Relaxed structures from a DFT study of B on Mg's site next to Ti on Mg's site in MgO (Fm-3m)

They can include metastable forms, forms that only their symmetry keeps from distorting, and reference structures, such as a clean host or a free molecule. Many lattices were held, and may come from another functional. Learned potentials proposed many of the starting structures, and made any amorphous part.

A supercell with the defect (1 B, 37 Mg, 39 O and 1 Ti atoms, charge +2, net moment 1 μB), relaxed in HSE06:
78
Lattice="-6.3057 4.2038 -6.3057 4.2038 6.3057 -6.3057 6.3057 -4.2038 -6.3057" pbc="T T T"
O 4.173 6.313 -16.838
Mg 6.203 4.219 -14.818
Mg 2.082 4.206 -14.711
O 4.201 4.207 -14.695
O 2.099 6.292 -14.694
Mg 4.198 6.298 -14.693
B 7.877 3.668 -13.139
O 8.333 2.424 -12.684
O 6.633 4.12 -12.685
Mg 6.207 1.999 -12.588
Mg 2.154 2.103 -12.619
O 4.215 2.125 -12.6
Mg -0.057 4.207 -12.623
O 2.086 4.211 -12.605
Mg 4.104 4.213 -12.61
O 0.004 6.336 -12.606
Mg 2.085 6.296 -12.62
O 4.249 6.274 -12.617
Mg -0.009 8.415 -12.62
O 0.133 2.096 -12.527
Ti -0.055 2.105 -10.576
Mg -2.114 4.186 -10.562
Mg 2.126 0.003 -10.51
O 4.211 -0.035 -10.472
Mg 6.298 -0.018 -10.479
O 8.39 0.039 -10.541
O 2.105 2.1 -10.498
Mg 4.218 2.106 -10.483
O 6.311 2.106 -10.523
Mg 8.379 2.142 -10.458
O -0.001 4.2 -10.509
Mg 2.104 4.195 -10.529
O 4.239 4.207 -10.546
Mg 6.367 4.202 -10.465
O -2.108 6.34 -10.5
Mg -0.021 6.31 -10.531
O 2.105 6.324 -10.514
Mg -2.139 8.415 -10.529
O 0.019 8.417 -10.513
O -2.069 2.101 -10.371
O 0.018 2.095 -8.464
Mg 2.121 6.207 -8.516
O 2.105 -0.026 -8.41
O 6.281 -0.033 -8.393
Mg -2.117 2.111 -8.363
Mg 2.118 2.096 -8.41
O 4.202 2.129 -8.416
Mg 6.3 2.105 -8.387
Mg -4.182 4.202 -8.413
O -2.092 4.219 -8.394
Mg -0.017 4.211 -8.412
O 2.099 4.21 -8.397
Mg 4.22 4.206 -8.414
O 6.297 4.211 -8.391
O -4.198 6.307 -8.41
Mg -2.11 6.295 -8.432
O 0.012 6.317 -8.404
Mg 6.344 -2.11 -8.349
Mg 4.2 0.041 -8.33
O 4.138 -2.184 -8.074
Mg 2.182 0.033 -6.31
O 4.211 0.134 -6.299
O -2.074 2.098 -6.321
Mg 0.013 2.079 -6.301
O 2.079 2.1 -6.307
Mg 4.213 2.132 -6.295
Mg 2.09 4.104 -6.307
Mg -6.26 4.227 -6.33
O -4.182 4.199 -6.299
Mg -2.11 4.19 -6.31
O 0.016 4.197 -6.307
O 4.156 4.255 -6.306
Mg -2.094 2.098 -4.309
Mg 0.031 -0.004 -4.216
O 2.111 -0.025 -4.221
O -0.029 2.091 -4.165
Mg 2.103 2.093 -4.193
O -0.018 0.014 -2.092

A supercell with the defect (1 B, 37 Mg, 39 O and 1 Ti atoms, charge +2, net moment 1 μB), relaxed in PBEsol:
78
Lattice="-6.3057 4.2038 -6.3057 4.2038 6.3057 -6.3057 6.3057 -4.2038 -6.3057" pbc="T T T"
O 4.173 6.311 -16.837
Mg 6.207 4.219 -14.814
Mg 2.082 4.206 -14.712
O 4.2 4.206 -14.696
O 2.1 6.294 -14.697
Mg 4.198 6.3 -14.698
B 7.89 3.683 -13.126
O 8.342 2.422 -12.675
O 6.629 4.128 -12.677
Mg 6.211 2.002 -12.59
Mg 2.153 2.103 -12.617
O 4.215 2.124 -12.602
Mg -0.058 4.207 -12.621
O 2.083 4.208 -12.606
Mg 4.109 4.213 -12.61
O 0.004 6.334 -12.606
Mg 2.087 6.296 -12.62
O 4.247 6.275 -12.618
Mg -0.009 8.415 -12.62
O 0.123 2.097 -12.522
Ti -0.056 2.106 -10.579
Mg -2.111 4.181 -10.563
Mg 2.119 0.008 -10.511
O 4.209 -0.034 -10.472
Mg 6.299 -0.017 -10.48
O 8.391 0.037 -10.54
O 2.107 2.102 -10.499
Mg 4.217 2.104 -10.484
O 6.312 2.105 -10.524
Mg 8.384 2.143 -10.464
O -0.001 4.201 -10.508
Mg 2.101 4.192 -10.528
O 4.238 4.207 -10.545
Mg 6.364 4.201 -10.469
O -2.108 6.337 -10.501
Mg -0.021 6.309 -10.531
O 2.105 6.324 -10.514
Mg -2.136 8.413 -10.527
O 0.018 8.416 -10.514
O -2.069 2.101 -10.383
O 0.017 2.096 -8.469
Mg 2.12 6.21 -8.512
Mg 6.341 -2.109 -8.353
O 2.103 -0.026 -8.41
O 6.282 -0.032 -8.393
Mg -2.115 2.11 -8.367
Mg 2.116 2.095 -8.411
O 4.202 2.127 -8.415
Mg 6.301 2.104 -8.389
Mg -4.183 4.202 -8.414
O -2.091 4.217 -8.396
Mg -0.016 4.208 -8.413
O 2.099 4.208 -8.397
Mg 4.22 4.205 -8.414
O 6.298 4.21 -8.393
O -4.2 6.307 -8.408
Mg -2.111 6.294 -8.431
O 0.016 6.32 -8.401
Mg 4.199 0.038 -8.334
O 4.146 -2.174 -8.077
Mg 2.179 0.03 -6.309
O 4.209 0.122 -6.301
O -2.074 2.098 -6.321
Mg 0.012 2.079 -6.3
O 2.08 2.1 -6.308
Mg 4.211 2.13 -6.296
Mg 2.091 4.11 -6.307
Mg -6.265 4.226 -6.326
O -4.185 4.201 -6.3
Mg -2.11 4.19 -6.309
O 0.017 4.196 -6.308
O 4.158 4.255 -6.306
Mg -2.096 2.099 -4.302
Mg 0.029 -0.004 -4.215
O 2.109 -0.024 -4.221
O -0.029 2.091 -4.165
Mg 2.103 2.092 -4.194
O -0.019 0.014 -2.09

A supercell with the defect (1 B, 37 Mg, 39 O and 1 Ti atoms, charge +2, net moment 1 μB), relaxed in RPBE:
78
Lattice="-6.3057 4.2038 -6.3057 4.2038 6.3057 -6.3057 6.3057 -4.2038 -6.3057" pbc="T T T"
O 4.174 6.304 -16.838
Mg 6.207 4.219 -14.814
Mg 2.082 4.206 -14.712
O 4.2 4.205 -14.695
O 2.101 6.294 -14.697
Mg 4.198 6.3 -14.698
B 7.889 3.684 -13.127
O 8.345 2.42 -12.673
O 6.625 4.131 -12.675
Mg 6.212 2.002 -12.59
Mg 2.153 2.104 -12.62
O 4.216 2.124 -12.602
Mg -0.057 4.207 -12.622
O 2.084 4.209 -12.606
Mg 4.115 4.212 -12.611
O 0.004 6.333 -12.607
Mg 2.089 6.296 -12.619
O 4.249 6.274 -12.616
Mg -0.009 8.414 -12.62
O 0.118 2.099 -12.536
Ti -0.059 2.108 -10.582
Mg -2.113 4.186 -10.561
Mg 2.118 0.007 -10.511
O 4.209 -0.034 -10.47
Mg 6.299 -0.016 -10.481
O 8.391 0.038 -10.54
O 2.11 2.102 -10.501
Mg 4.218 2.103 -10.484
O 6.312 2.106 -10.525
Mg 8.383 2.14 -10.465
O 0 4.21 -10.507
Mg 2.105 4.194 -10.528
O 4.24 4.206 -10.545
Mg 6.361 4.202 -10.47
O -2.108 6.335 -10.501
Mg -0.02 6.31 -10.531
O 2.106 6.324 -10.513
Mg -2.135 8.411 -10.527
O 0.018 8.415 -10.513
O -2.075 2.102 -10.387
O 0.015 2.096 -8.456
Mg 2.12 6.211 -8.511
Mg 6.34 -2.108 -8.354
O 2.103 -0.026 -8.41
O 6.282 -0.031 -8.396
Mg -2.116 2.11 -8.365
Mg 2.115 2.094 -8.409
O 4.201 2.126 -8.414
Mg 6.301 2.104 -8.389
Mg -4.184 4.203 -8.414
O -2.091 4.217 -8.397
Mg -0.016 4.207 -8.412
O 2.099 4.207 -8.396
Mg 4.22 4.204 -8.414
O 6.298 4.21 -8.393
O -4.199 6.308 -8.41
Mg -2.11 6.294 -8.43
O 0.016 6.32 -8.4
Mg 4.199 0.036 -8.335
O 4.147 -2.172 -8.082
Mg 2.177 0.028 -6.309
O 4.21 0.113 -6.3
O -2.076 2.097 -6.318
Mg 0.012 2.079 -6.299
O 2.081 2.1 -6.306
Mg 4.21 2.128 -6.297
Mg 2.092 4.115 -6.307
Mg -6.266 4.225 -6.329
O -4.185 4.202 -6.3
Mg -2.109 4.19 -6.308
O 0.018 4.197 -6.306
O 4.158 4.255 -6.307
Mg -2.096 2.099 -4.295
Mg 0.029 -0.004 -4.215
O 2.108 -0.024 -4.22
O -0.03 2.091 -4.164
Mg 2.102 2.093 -4.195
O -0.019 0.014 -2.092

A supercell with the defect (1 B, 37 Mg, 39 O and 1 Ti atoms, charge +2, net moment 1 μB), relaxed in r2SCAN:
78
Lattice="-6.3057 4.2038 -6.3057 4.2038 6.3057 -6.3057 6.3057 -4.2038 -6.3057" pbc="T T T"
O 4.173 6.307 -16.839
Mg 6.204 4.22 -14.817
Mg 2.082 4.206 -14.71
O 4.201 4.207 -14.695
O 2.1 6.293 -14.695
Mg 4.199 6.299 -14.694
B 7.881 3.673 -13.136
O 8.336 2.421 -12.682
O 6.629 4.123 -12.683
Mg 6.209 2 -12.589
Mg 2.155 2.102 -12.619
O 4.215 2.124 -12.601
Mg -0.057 4.208 -12.622
O 2.086 4.21 -12.606
Mg 4.106 4.213 -12.61
O 0.004 6.335 -12.606
Mg 2.086 6.296 -12.62
O 4.248 6.274 -12.616
Mg -0.009 8.415 -12.619
O 0.134 2.096 -12.533
Ti -0.06 2.106 -10.581
Mg -2.113 4.188 -10.562
Mg 2.124 0.004 -10.51
O 4.21 -0.035 -10.473
Mg 6.298 -0.018 -10.479
O 8.39 0.037 -10.54
O 2.108 2.102 -10.5
Mg 4.218 2.106 -10.484
O 6.312 2.107 -10.524
Mg 8.38 2.14 -10.459
O -0.002 4.207 -10.51
Mg 2.104 4.195 -10.529
O 4.239 4.207 -10.545
Mg 6.364 4.202 -10.465
O -2.108 6.339 -10.501
Mg -0.021 6.311 -10.531
O 2.105 6.324 -10.513
Mg -2.138 8.413 -10.528
O 0.019 8.416 -10.513
O -2.072 2.101 -10.371
O 0.016 2.096 -8.456
Mg 2.121 6.208 -8.515
Mg 6.344 -2.109 -8.352
O 2.104 -0.026 -8.41
O 6.282 -0.032 -8.393
Mg -2.116 2.11 -8.362
Mg 2.116 2.096 -8.411
O 4.202 2.128 -8.415
Mg 6.3 2.106 -8.387
Mg -4.182 4.202 -8.413
O -2.092 4.218 -8.394
Mg -0.017 4.209 -8.412
O 2.099 4.208 -8.398
Mg 4.22 4.205 -8.413
O 6.298 4.21 -8.392
O -4.198 6.308 -8.41
Mg -2.11 6.295 -8.431
O 0.013 6.317 -8.404
Mg 4.2 0.04 -8.332
O 4.139 -2.181 -8.079
Mg 2.181 0.032 -6.309
O 4.21 0.13 -6.3
O -2.075 2.098 -6.319
Mg 0.013 2.079 -6.3
O 2.08 2.1 -6.307
Mg 4.212 2.131 -6.296
Mg 2.09 4.106 -6.307
Mg -6.262 4.226 -6.329
O -4.183 4.2 -6.299
Mg -2.109 4.19 -6.31
O 0.017 4.198 -6.306
O 4.157 4.254 -6.306
Mg -2.094 2.099 -4.306
Mg 0.031 -0.004 -4.216
O 2.111 -0.025 -4.221
O -0.029 2.091 -4.166
Mg 2.103 2.093 -4.194
O -0.018 0.013 -2.092
